Relaxed point defects in Sr3Al3TaSi2O14 (P321)

Each is one defect in a periodic cell, named by the atoms that it adds and removes. Nearby atoms may have rearranged, and its site needn't be the most stable one. Unless it was free, the lattice is the bulk crystal's, which may come from another functional.

Si in place of one O atom (Al9O41Si7Sr9Ta3, charge -4), loosely relaxed in r2SCAN:
69
Lattice="8.2345 0 -5.0062 -4.1173 7.1313 -5.0062 4.1173 7.1313 5.0062" pbc="T T T"
Ta 4.208 7.209 -9.851
Al 5.394 8.967 -7.951
Al 5.23 5.495 -7.569
Al 2.013 7.123 -7.546
Si 3.36 9.081 -6.872
O 4.673 3.891 -6.767
O 2.489 6.214 -6.04
O 5.391 6.299 -6.006
Ta 3.914 7.373 -5.23
Sr 6.389 11.24 -5.104
Sr 6.521 2.95 -4.972
Sr 2.396 4.124 -4.985
Sr -0.477 7.011 -4.993
Sr 7.531 7.157 -5.013
Sr 2.121 10.484 -4.696
O 6.46 0.478 -4.324
O 4.093 2.562 -4.022
O 5.444 7.998 -3.966
O -0.087 9.405 -3.977
O 8.291 9.528 -3.993
O 2.66 8.113 -3.845
O 8.044 12.664 -3.775
O 3.767 5.752 -3.495
O -2.462 7.2 -3.451
O 0.541 3.269 -3.365
O -1.501 4.782 -3.257
O 6.817 4.988 -3.289
O 0.941 5.83 -3.264
O 4.465 10.471 -3.279
O 5.098 12.915 -3.219
O 9.393 3.793 -3.057
O 9.065 6.332 -3.136
O 2.55 12.278 -3.062
Si -0.001 4.636 -2.65
Si 8.349 4.964 -2.562
Al 2.222 6.929 -2.624
Al 5.149 8.993 -2.585
Si 4.047 11.884 -2.552
Al 5.181 5.289 -2.541
Si 4.022 2.395 -2.427
Si 0.059 9.37 -2.367
Si 8.27 9.613 -2.388
O 4.616 0.936 -2.025
O 2.494 2.331 -1.808
O 1.007 8.175 -1.779
O 6.726 9.398 -1.831
O 0.654 10.802 -1.787
O 4.66 3.742 -1.714
O 9.228 8.48 -1.669
O -1.429 9.146 -1.743
O 5.61 6.372 -1.221
O 4.108 8.653 -1.224
O 2.765 6.247 -1.09
O 1.476 13.679 -1.098
O 0.032 4.619 -1.048
O 8.256 5.019 -0.952
O 4.098 11.775 -0.954
Sr 2.401 4.096 -0.061
Ta 4.188 7.068 -0.032
Sr 2.387 10.079 -0.029
Sr 7.799 7.201 0.142
O 4.218 5.415 1.041
O 2.85 7.956 1.098
O 5.577 7.831 1.174
Al 5.093 8.894 2.477
Al 2.222 7.33 2.635
Al 4.909 5.414 2.692
O 3.17 6.022 3.458
O 3.724 8.51 3.513

Si in place of one O atom (Al9O41Si7Sr9Ta3, charge +3, atomic moments summing to 0.5 μB), loosely relaxed in r2SCAN:
69
Lattice="8.2345 0 -5.0062 -4.1173 7.1313 -5.0062 4.1173 7.1313 5.0062" pbc="T T T"
Al 5.079 5.289 -7.566
Al 2.006 7.007 -7.597
Si 3.652 9.248 -7.439
Al 5.719 8.101 -7.239
O 0.867 8.177 -6.861
O 4.553 3.859 -6.689
O 6.877 9.188 -6.594
O 5.509 6.589 -6.349
O 2.825 6.361 -6.186
Sr 6.389 3.158 -5.142
Sr -0.49 7.092 -5.098
Sr 2.261 3.974 -5.027
Sr 6.446 11.246 -5.033
Sr 7.774 7.189 -4.877
Ta 4.049 6.962 -4.823
Sr 2.227 10.261 -4.841
O 4.109 2.405 -4.008
O 5.47 7.951 -3.977
O 8.242 9.626 -3.97
O -2.537 7.789 -3.919
O 0.025 9.444 -3.897
O 4.055 5.437 -3.783
O 2.758 7.923 -3.831
O 7.977 12.884 -3.728
O 7.041 1.106 -3.591
O 4.587 10.455 -3.368
O 5.108 13.002 -3.43
O 8.485 3.347 -3.342
O 0.513 3.394 -3.274
O -1.582 4.942 -3.281
O 6.675 5.144 -3.324
O 0.853 5.992 -3.271
O 2.635 12.189 -3.308
O 9.192 5.902 -3.228
Si 4.129 11.883 -2.711
Si -0.069 4.792 -2.627
Si 8.123 4.835 -2.632
Al 5.126 8.979 -2.554
Al 1.062 12.421 -2.551
Al 1.052 1.89 -2.513
Al 10.203 7.169 -2.477
Si 4.116 2.329 -2.408
Al 5.174 5.234 -2.383
Al 1.972 7.093 -2.444
Si 8.184 9.564 -2.378
Si 0.099 9.49 -2.303
O 6.682 9.297 -1.777
O 2.62 2.18 -1.743
O 4.743 3.682 -1.701
O 9.13 8.38 -1.736
O 0.61 10.925 -1.715
O 1.049 8.341 -1.63
O 2.809 6.167 -1.222
O 4.017 8.662 -1.235
O 1.412 13.5 -1.201
O -0.052 1.652 -1.142
O 5.53 6.379 -1.137
O 10.977 6.396 -1.099
O 4.191 11.901 -1.113
O 8.15 4.697 -1.048
O -0.082 4.821 -1.027
Sr 2.318 4.004 0.045
Ta 4.077 7.113 0.003
Sr 7.572 7.166 0.008
Sr 2.404 10.164 -0.009
O 4.022 5.502 1.174
O 5.464 7.885 1.193
O 2.708 7.953 1.154
Ta 4.23 7.158 4.904

Si in place of one O atom (Al9O41Si7Sr9Ta3, charge +1, atomic moments summing to 0.7 μB), loosely relaxed in r2SCAN:
69
Lattice="8.2345 0 -5.0062 -4.1173 7.1313 -5.0062 4.1173 7.1313 5.0062" pbc="T T T"
Al 5.161 5.259 -7.554
Al 1.935 7.081 -7.563
Si 3.513 9.282 -7.256
Al 5.658 8.122 -7.242
O 4.639 3.813 -6.686
O 6.881 9.187 -6.623
O 5.669 6.523 -6.4
O 2.856 6.366 -6.273
Sr 6.428 3.107 -5.061
Sr -0.513 7.091 -5.058
Sr 2.381 4.157 -5.012
Ta 4.05 7.285 -5.017
Sr 6.45 11.209 -5.021
Sr 7.745 7.116 -4.92
Sr 2.139 10.305 -4.85
O 4.075 2.438 -4.009
O 5.533 8.07 -4.012
O 8.278 9.573 -3.953
O -2.553 7.801 -3.938
O -0.025 9.425 -3.922
O 2.721 8.064 -3.782
O 8.116 12.733 -3.815
O 3.928 5.722 -3.75
O 7.073 1.021 -3.581
O 5.113 13.044 -3.435
O 0.555 3.345 -3.339
O -1.525 4.882 -3.325
O 6.671 5.096 -3.326
O 0.891 5.94 -3.281
O 4.623 10.498 -3.321
O 2.649 12.216 -3.295
O 8.596 3.301 -3.212
O 9.176 5.874 -3.248
Si -0.026 4.726 -2.658
Si 4.145 11.924 -2.702
Si 8.118 4.793 -2.598
Al 1.016 1.844 -2.524
Al 5.093 5.295 -2.5
Al 2.048 7.057 -2.501
Al 10.19 7.122 -2.468
Al 5.137 8.993 -2.542
Al 1.073 12.427 -2.533
Si 4.046 2.377 -2.407
Si 8.208 9.536 -2.358
Si 0.105 9.447 -2.33
O 4.868 1.062 -1.855
O 6.696 9.333 -1.753
O 0.664 10.878 -1.755
O 2.559 2.187 -1.738
O 4.589 3.772 -1.729
O 1.024 8.27 -1.668
O 9.109 8.318 -1.713
O -0.084 1.607 -1.156
O 5.491 6.374 -1.177
O 4.044 8.655 -1.204
O 1.421 13.492 -1.183
O -0.039 4.711 -1.057
O 2.723 6.19 -1.125
O 10.984 6.339 -1.109
O 4.217 11.959 -1.106
O 8.174 4.817 -1.006
Ta 0.095 14.252 -0.056
Ta 4.065 7.076 0.003
Sr 7.54 7.159 0.008
Sr 2.404 10.128 -0.016
Sr 2.288 3.979 0.075
O 4.041 5.455 1.17
O 5.459 7.799 1.228
O 2.73 7.94 1.196

Si in place of one O atom (Al9O41Si7Sr9Ta3, charge +5, atomic moments summing to 0.6 μB), loosely relaxed in r2SCAN:
69
Lattice="8.2345 0 -5.0062 -4.1173 7.1313 -5.0062 4.1173 7.1313 5.0062" pbc="T T T"
Al 2.019 7.078 -7.59
Al 5.272 5.231 -7.482
Al 5.291 9.142 -7.384
O 0.839 8.151 -6.829
O 4.602 3.823 -6.679
O 2.855 6.287 -6.263
O 4.025 8.643 -6.297
O 5.715 6.344 -6.194
Sr 7.951 7.256 -5.287
Ta 4.246 7.037 -5.162
Sr 2.249 4.066 -5.135
Sr -0.557 7.003 -5.054
Sr 2.43 10.146 -4.991
Sr 6.235 3.156 -4.9
Sr 6.608 11.169 -4.869
Ta -3.973 7.248 -4.836
O 6.747 0.787 -4.048
O 0.086 9.343 -4.005
O 8.329 9.587 -3.957
O 3.924 2.445 -3.884
O -2.719 8.25 -3.925
O 8.274 12.811 -3.784
O 5.909 7.762 -3.72
O 5.2 5.335 -3.635
O 3.355 7.908 -3.617
O 4.57 10.425 -3.397
O 5.194 12.94 -3.358
O 0.592 3.312 -3.268
O -1.427 4.952 -3.291
O 0.989 5.949 -3.283
O 2.658 12.224 -3.317
O 7.822 6.011 -3.087
O 9.087 3.652 -2.995
Si 6.265 6.394 -2.917
Si 4.138 11.862 -2.722
Si 0.065 4.73 -2.616
Al 2.127 7.133 -2.622
Al 5.026 8.953 -2.594
Si 0.122 9.478 -2.42
Si 8.159 9.562 -2.364
Si 3.963 2.213 -2.304
Al 10.451 7.589 -2.263
Si 8.833 5.027 -2.157
Al 4.378 5.151 -2.058
O 10.232 5.874 -1.93
O 1.202 8.382 -1.799
O 6.624 9.371 -1.828
O 0.59 10.918 -1.814
O -1.329 9.172 -1.674
O 2.487 1.922 -1.616
O 9.069 8.409 -1.625
O 4.48 3.558 -1.504
O 3.01 6.067 -1.455
O 5.661 6.31 -1.396
O 1.155 13.504 -1.218
O 4.086 8.637 -1.142
O 4.127 11.849 -1.115
O 0.089 4.696 -1.009
O 8.142 4.747 -0.774
Sr 2.371 10.262 -0.083
Sr 2.38 3.827 0.083
Ta 4.007 7.179 0.093
Sr 7.684 7.145 0.169
O 4.14 5.436 0.953
O 2.502 7.819 1.015
O 5.412 7.781 1.199
Al 5.182 5.283 2.388
Al 5.099 8.912 2.501
O 3.659 8.386 3.504

Si in place of one O atom (Al9O41Si7Sr9Ta3, charge -1, atomic moments summing to 0.5 μB), loosely relaxed in r2SCAN:
69
Lattice="8.2345 0 -5.0062 -4.1173 7.1313 -5.0062 4.1173 7.1313 5.0062" pbc="T T T"
Al 5.437 9.126 -7.687
Al 5.148 5.292 -7.485
Al 1.971 7.08 -7.442
O 4.711 3.767 -6.714
Si 3.363 9.091 -6.735
O 6.871 9.289 -6.662
O 5.44 6.375 -6.152
O 2.68 6.121 -6.123
Sr 7.562 7.135 -5.064
Ta 3.983 7.274 -5.125
Sr 6.462 3.009 -4.974
Sr -0.593 7.039 -4.97
Sr 6.397 11.223 -4.982
Ta 8.219 14.239 -5.008
Sr 2.347 4.069 -4.931
Sr 2.048 10.442 -4.7
O 4.116 2.473 -4.021
O -2.675 7.938 -3.956
O -0.109 9.408 -3.97
O 8.315 9.494 -3.964
O 6.772 0.732 -3.909
O 5.472 7.951 -3.947
O 2.698 8.089 -3.84
O 8.167 12.665 -3.819
O 3.794 5.731 -3.543
O 0.391 3.298 -3.355
O 9.205 3.646 -3.317
O 6.732 4.934 -3.311
O -1.525 5.035 -3.297
O 0.972 5.828 -3.306
O 9.024 6.165 -3.302
O 4.56 10.456 -3.295
O 2.703 12.312 -3.25
O 5.194 12.937 -3.311
Si -0.045 4.722 -2.658
Si 8.266 4.845 -2.654
Al 2.173 6.955 -2.6
Al 5.154 8.96 -2.558
Si 4.155 11.889 -2.621
Al 5.149 5.258 -2.509
Al 10.216 7.166 -2.484
Al 1.103 12.441 -2.479
Si 4.023 2.353 -2.425
Si 0.11 9.392 -2.378
Si 8.252 9.509 -2.363
O 4.655 0.928 -1.924
O 0.834 10.782 -1.871
O 2.488 2.323 -1.846
O 0.972 8.146 -1.791
O 6.724 9.334 -1.792
O 4.633 3.717 -1.713
O 9.184 8.352 -1.653
O 11.068 6.212 -1.271
O -0.121 1.564 -1.183
O 5.571 6.325 -1.165
O 4.102 8.662 -1.186
O -0.036 4.703 -1.064
O 8.297 4.912 -1.051
O 2.762 6.285 -1.076
O 1.418 13.481 -1.133
O 4.127 11.844 -1.026
Sr 2.414 4.106 -0.136
Ta 4.168 7.089 0.002
Sr 2.411 10.12 0.019
Sr 7.698 7.127 0.084
O 4.167 5.437 1.133
O 5.565 7.845 1.196
O 2.889 7.969 1.256
Al 5.062 8.951 2.459

Si in place of one O atom (Al9O41Si7Sr9Ta3, charge -3, atomic moments summing to 0.7 μB), loosely relaxed in r2SCAN:
69
Lattice="8.2345 0 -5.0062 -4.1173 7.1313 -5.0062 4.1173 7.1313 5.0062" pbc="T T T"
Ta 4.149 7.229 -9.89
Al 2.017 7.069 -7.562
Al 5.401 9.08 -7.642
Al 5.167 5.279 -7.447
Si 3.29 9.081 -6.857
O 4.727 3.738 -6.695
O 6.861 9.244 -6.626
O 2.565 6.165 -6.066
O 5.422 6.366 -6.125
Ta 3.907 7.39 -5.249
Sr 7.537 7.139 -5.051
Sr -0.511 7.045 -5.001
Sr 6.428 11.307 -4.97
Sr 6.487 2.898 -4.911
Sr 2.34 4.094 -4.936
Sr 2.101 10.481 -4.676
O 4.083 2.538 -4.032
O 5.438 7.973 -3.994
O 8.32 9.527 -3.978
O -2.497 7.887 -3.873
O 2.665 8.096 -3.857
O -0.057 9.463 -3.926
O 8.118 12.737 -3.683
O 3.789 5.75 -3.53
O 0.438 3.296 -3.344
O -1.523 4.974 -3.267
O 6.786 4.955 -3.305
O 0.956 5.839 -3.268
O 9.093 6.169 -3.319
O 4.419 10.434 -3.283
O 9.29 3.659 -3.218
O 5.149 12.821 -3.194
O 2.582 12.309 -3.098
Si -0.034 4.697 -2.638
Si 8.323 4.875 -2.64
Al 2.213 6.945 -2.611
Al 5.125 8.964 -2.605
Al 5.168 5.268 -2.542
Si 4.041 11.847 -2.537
Si 4.029 2.37 -2.438
Si 8.253 9.502 -2.378
Si 0.1 9.417 -2.326
O 4.609 0.894 -2.049
O 6.701 9.381 -1.852
O 2.5 2.348 -1.828
O 1.008 8.18 -1.765
O 4.662 3.721 -1.719
O 9.168 8.31 -1.713
O 0.724 10.831 -1.745
O -0.218 1.544 -1.298
O 5.622 6.332 -1.208
O 4.099 8.637 -1.23
O 2.774 6.271 -1.08
O 1.482 13.676 -1.124
O -0.019 4.677 -1.04
O 8.365 5.01 -1.04
O 4.079 11.755 -0.941
Sr 2.435 4.108 -0.095
Ta 4.222 7.07 -0.026
Sr 2.417 10.077 0.013
Sr 7.82 7.136 0.197
O 10.48 7.524 0.665
O 4.225 5.422 1.06
O 5.6 7.889 1.15
O 2.911 7.957 1.194
Al 2.092 7.161 2.527
Al 5.087 8.927 2.466
Al 4.952 5.42 2.693
O 3.153 6.072 3.467

Si in place of one Ta atom (Al9O42Si7Sr9Ta2, charge -1), relaxed in r2SCAN:
69
Lattice="8.2345 0 -5.0062 -4.1173 7.1313 -5.0062 4.1173 7.1313 5.0062" pbc="T T T"
Al 5.165 5.386 -7.621
Al 2.083 7.095 -7.623
Al 5.104 8.911 -7.622
O 4.688 3.841 -6.81
O 0.983 8.28 -6.812
O 6.68 9.271 -6.813
O 2.788 6.261 -6.225
O 5.536 6.415 -6.224
O 4.029 8.717 -6.224
Sr -0.704 7.12 -5.05
Ta 4.117 7.13 -5.052
Sr 6.536 2.961 -5.049
Sr 2.356 4.093 -4.99
Sr 7.631 7.122 -4.991
Sr 2.366 10.179 -4.994
Sr 6.521 11.311 -5.049
O 4.123 2.381 -3.999
O 0.002 9.501 -3.999
O 8.229 9.511 -3.998
O 7.007 0.797 -3.926
O -2.813 7.796 -3.925
O 8.157 12.801 -3.922
O 4.051 5.548 -3.833
O 5.522 7.865 -3.834
O 2.779 7.981 -3.834
O 8.806 3.376 -3.317
O -1.479 4.949 -3.315
O 6.762 4.992 -3.317
O 0.942 5.911 -3.318
O 4.649 10.49 -3.319
O 5.025 13.068 -3.316
O 0.582 3.304 -3.215
O 9.2 5.982 -3.214
O 2.572 12.105 -3.214
Si 0.006 4.734 -2.645
Si 8.249 4.769 -2.644
Si 4.098 11.889 -2.645
Al 5.196 5.295 -2.526
Al 1.988 7.114 -2.527
Al 5.168 8.983 -2.527
Al 1.066 1.755 -2.416
Si 4.159 2.35 -2.398
Al 10.3 7.176 -2.415
Si -0.043 9.485 -2.398
Si 8.238 9.557 -2.397
Al 0.988 12.461 -2.416
O 4.731 3.756 -1.751
O 0.886 8.285 -1.752
O 6.734 9.351 -1.753
O 2.672 2.14 -1.723
O 9.163 8.374 -1.722
O 0.518 10.878 -1.723
O 2.764 6.29 -1.18
O 5.523 6.38 -1.179
O 4.065 8.724 -1.18
O -0.024 1.465 -1.086
O 11.094 6.376 -1.086
O 1.283 13.548 -1.085
O 8.212 4.747 -1.044
O 0.007 4.776 -1.045
O 4.136 11.865 -1.045
Sr 2.368 4.073 -0.02
Ta 4.117 7.131 0.017
Sr 7.642 7.143 -0.018
Sr 2.344 10.177 -0.019
O 4.033 5.543 1.196
O 5.536 7.853 1.195
O 2.785 8 1.196
Si 4.118 7.131 5.002

Si in place of one Al atom (Al17O84Si13Sr18Ta6, charge +1), loosely relaxed in r2SCAN:
138
Lattice="8.2345 0 -10.0125 -4.1173 7.1313 -10.0125 4.1173 7.1313 10.0125" pbc="T T T"
O 2.772 6.282 -16.198
O 5.532 6.396 -16.187
O 4.066 8.73 -16.188
Ta 4.109 7.134 -15.012
O 4.033 5.535 -13.828
O 5.516 7.854 -13.803
O 2.772 7.994 -13.822
O 6.743 4.959 -13.319
O 0.912 5.97 -13.292
O 4.674 10.485 -13.297
Al 5.185 5.274 -12.538
Al 1.983 7.147 -12.505
Al 5.158 8.974 -12.499
O 4.704 3.765 -11.737
O 0.924 8.336 -11.717
O 6.726 9.302 -11.721
O 2.738 6.295 -11.16
O 5.521 6.363 -11.187
O 4.041 8.706 -11.158
Sr -0.631 7.146 -10.052
Sr 6.484 3.037 -10.015
Sr 2.382 4.054 -10.034
Ta 4.148 7.076 -10.031
Sr 7.645 7.14 -10.001
Sr 2.359 10.179 -10.019
Sr 6.478 11.229 -10.017
O 4.122 2.378 -8.962
O 0.011 9.495 -8.988
O 8.231 9.504 -8.97
O 6.895 0.859 -8.821
O 4.066 5.501 -8.848
O -2.701 7.864 -8.827
O 5.488 7.864 -8.814
O 8.175 12.668 -8.827
O 2.717 7.896 -8.712
O 8.832 3.361 -8.289
O -1.47 4.987 -8.287
O 6.749 4.957 -8.303
O 4.686 10.491 -8.309
O 5.04 13.086 -8.304
O 0.934 6.028 -8.234
Si 8.247 4.758 -7.652
Si 4.116 11.891 -7.658
Si 0.004 4.772 -7.618
Al 5.192 5.282 -7.518
Si 1.938 7.14 -7.509
Al 5.187 8.991 -7.503
Si 4.121 2.379 -7.363
Si -0.002 9.505 -7.397
Si 8.246 9.511 -7.371
O 0.935 8.254 -6.783
O 5.04 1.182 -6.713
O 2.623 2.189 -6.713
O 4.695 3.779 -6.715
O 9.157 8.306 -6.722
O -1.473 9.285 -6.722
O 6.746 9.318 -6.723
O 0.614 10.869 -6.739
O 8.837 10.903 -6.729
O 2.714 6.383 -6.304
O 5.486 6.407 -6.203
O 4.066 8.778 -6.167
O 8.23 4.766 -6.052
O 4.117 11.891 -6.059
O 0.018 4.781 -6.028
Sr 6.476 3.042 -5.005
Sr 2.366 4.099 -5.003
Sr -0.633 7.134 -4.963
Sr 7.648 7.125 -5.015
Ta 4.147 7.2 -4.988
Sr 2.371 10.226 -4.977
Sr 6.474 11.226 -5.01
O 4.111 2.395 -3.958
O -0.012 9.504 -3.966
O 8.235 9.499 -3.967
O 4.039 5.573 -3.854
O 2.74 7.99 -3.854
O 5.526 7.907 -3.829
O 0.584 3.359 -3.297
O 6.723 4.965 -3.305
O 9.148 5.947 -3.297
O 0.924 5.951 -3.303
O 4.697 10.507 -3.282
O 2.618 12.088 -3.272
Si 0.006 4.754 -2.652
Si 8.217 4.758 -2.648
Si 4.118 11.901 -2.627
Al 1.062 1.838 -2.506
Al 5.163 5.307 -2.518
Al 1.984 7.137 -2.512
Al 10.227 7.124 -2.509
Al 5.179 8.996 -2.484
Al 1.049 12.424 -2.5
Si 4.113 2.393 -2.36
Si -0.014 9.507 -2.365
Si 8.243 9.498 -2.368
O 2.617 2.182 -1.71
O 4.684 3.795 -1.717
O 0.908 8.308 -1.719
O 9.154 8.301 -1.715
O 6.744 9.31 -1.717
O 0.565 10.902 -1.717
O -0.068 1.593 -1.185
O 2.772 6.289 -1.194
O 11.007 6.273 -1.186
O 5.522 6.424 -1.209
O 4.033 8.741 -1.188
O 1.407 13.525 -1.183
O -0.003 4.764 -1.053
O 8.211 4.753 -1.049
O 4.127 11.897 -1.027
Sr 2.352 4.106 -0.014
Ta 4.115 7.141 -0.003
Sr 7.633 7.128 -0.004
Ta 12.345 7.132 0.001
Sr 2.347 10.19 -0.001
O 4.056 5.546 1.179
O 5.529 7.897 1.169
O 2.772 7.999 1.179
O 6.737 4.954 1.701
O 0.928 5.956 1.708
O 4.739 10.541 1.732
Al 1.069 1.833 2.506
Al 5.185 5.287 2.498
Al 2.002 7.133 2.499
Al 10.224 7.133 2.505
Al 5.187 8.987 2.501
Al 1.07 12.435 2.508
O 2.779 6.267 3.814
O 5.534 6.382 3.823
O 4.051 8.725 3.812
Sr 2.348 4.088 5.013
Ta 4.12 7.128 5.002
Sr 7.633 7.139 5.008
Sr 2.361 10.159 5.009
O 4.047 5.533 6.182
O 5.53 7.865 6.187
O 2.772 7.98 6.184

Al in place of one Si atom (Al19O84Si11Sr18Ta6, charge -1), relaxed in r2SCAN:
138
Lattice="8.2345 0 -10.0125 -4.1173 7.1313 -10.0125 4.1173 7.1313 10.0125" pbc="T T T"
O 2.76 6.265 -16.203
O 5.525 6.364 -16.192
O 4.05 8.693 -16.228
Ta 4.111 7.13 -15.027
O 2.763 7.995 -13.851
O 4.035 5.536 -13.83
O 5.519 7.865 -13.834
O 6.733 4.96 -13.324
O 0.906 5.967 -13.314
O 4.711 10.493 -13.281
Al 5.177 5.289 -12.521
Al 1.982 7.148 -12.527
Al 5.173 8.963 -12.508
O 4.716 3.773 -11.719
O 0.907 8.323 -11.736
O 6.73 9.295 -11.72
O 2.742 6.287 -11.202
O 5.496 6.402 -11.204
O 4.019 8.731 -11.205
Sr 6.538 3.053 -9.979
Sr 2.357 4.088 -10.028
Sr -0.6 7.129 -10.029
Ta 4.089 7.139 -10.013
Sr 7.61 7.075 -9.979
Sr 2.344 10.188 -10.013
Sr 6.476 11.198 -10.014
O 4.121 2.392 -8.968
O -0.015 9.503 -8.968
O 8.247 9.498 -8.968
O 6.893 0.825 -8.841
O 3.96 5.577 -8.806
O -2.692 7.773 -8.807
O 5.503 7.881 -8.841
O 2.745 8.018 -8.837
O 8.153 12.631 -8.837
O 8.828 3.268 -8.398
O 6.651 4.983 -8.397
O -1.5 4.928 -8.302
O 0.902 5.967 -8.303
O 4.707 10.496 -8.295
O 5.026 13.091 -8.295
Si 0.001 4.755 -7.656
Al 8.235 4.754 -7.668
Si 4.117 11.886 -7.648
Al 5.169 5.298 -7.547
Al 1.989 7.138 -7.519
Al 5.18 8.972 -7.509
Si 4.121 2.392 -7.369
Si -0.014 9.504 -7.37
Si 8.246 9.499 -7.37
O 5.046 1.192 -6.729
O 2.625 2.176 -6.72
O 4.674 3.792 -6.717
O 0.92 8.316 -6.72
O 9.182 8.319 -6.717
O -1.504 9.283 -6.718
O 6.745 9.298 -6.729
O 0.563 10.904 -6.729
O 8.808 10.902 -6.72
O 2.749 6.297 -6.179
O 5.504 6.409 -6.214
O 4.046 8.74 -6.19
O 0.001 4.755 -6.058
O 4.118 11.885 -6.05
O 8.236 4.754 -5.946
Sr 6.523 3.092 -5.042
Sr 2.367 4.096 -5.021
Sr -0.613 7.133 -5.022
Ta 4.119 7.138 -5.014
Sr 7.651 7.069 -5.043
Sr 2.344 10.171 -5.016
Sr 6.49 11.207 -5.016
O 4.102 2.399 -3.959
O -0.01 9.483 -3.959
O 8.262 9.511 -3.959
O 4.051 5.551 -3.82
O 5.543 7.873 -3.838
O 2.777 8.001 -3.817
O 0.573 3.352 -3.312
O 6.733 4.937 -3.268
O 0.928 5.952 -3.311
O 9.145 5.964 -3.268
O 4.715 10.496 -3.301
O 2.615 12.064 -3.302
Si 0 4.754 -2.673
Si 4.118 11.886 -2.659
Si 8.235 4.754 -2.632
Al 1.066 1.839 -2.51
Al 5.177 5.302 -2.495
Al 1.992 7.135 -2.509
Al 10.238 7.129 -2.496
Al 5.199 8.974 -2.515
Al 1.055 12.405 -2.515
Si 4.104 2.397 -2.361
Si -0.009 9.486 -2.36
Si 8.259 9.511 -2.361
O 2.61 2.198 -1.707
O 4.686 3.787 -1.707
O 0.91 8.292 -1.706
O 9.172 8.312 -1.707
O 6.755 9.316 -1.724
O 0.574 10.886 -1.723
O -0.057 1.559 -1.192
O 11.016 6.246 -1.193
O 2.797 6.302 -1.192
O 5.553 6.417 -1.193
O 4.073 8.745 -1.19
O 1.42 13.493 -1.189
O 0 4.754 -1.079
O 4.118 11.886 -1.06
O 8.235 4.755 -1.031
Sr 2.322 4.135 0.034
Sr 7.651 7.14 -0.002
Ta 4.139 7.152 -0.001
Sr 2.362 10.179 -0.015
Ta 0.008 14.234 -0.001
O 4.074 5.557 1.172
O 5.572 7.877 1.175
O 2.85 8.045 1.206
O 0.99 6.012 1.615
O 6.736 4.939 1.718
O 4.718 10.499 1.71
Al 1.062 1.827 2.465
Al 5.18 5.291 2.504
Al 2.004 7.138 2.465
Al 10.227 7.131 2.504
Al 5.187 8.971 2.494
Al 1.06 12.416 2.494
O 2.799 6.292 3.798
O 5.547 6.388 3.823
O 4.079 8.734 3.834
Sr 2.296 4.102 4.97
Ta 4.122 7.126 4.998
Sr 7.636 7.148 4.996
Sr 2.364 10.165 4.991
O 4.047 5.526 6.175
O 5.541 7.858 6.194
O 2.782 7.979 6.192
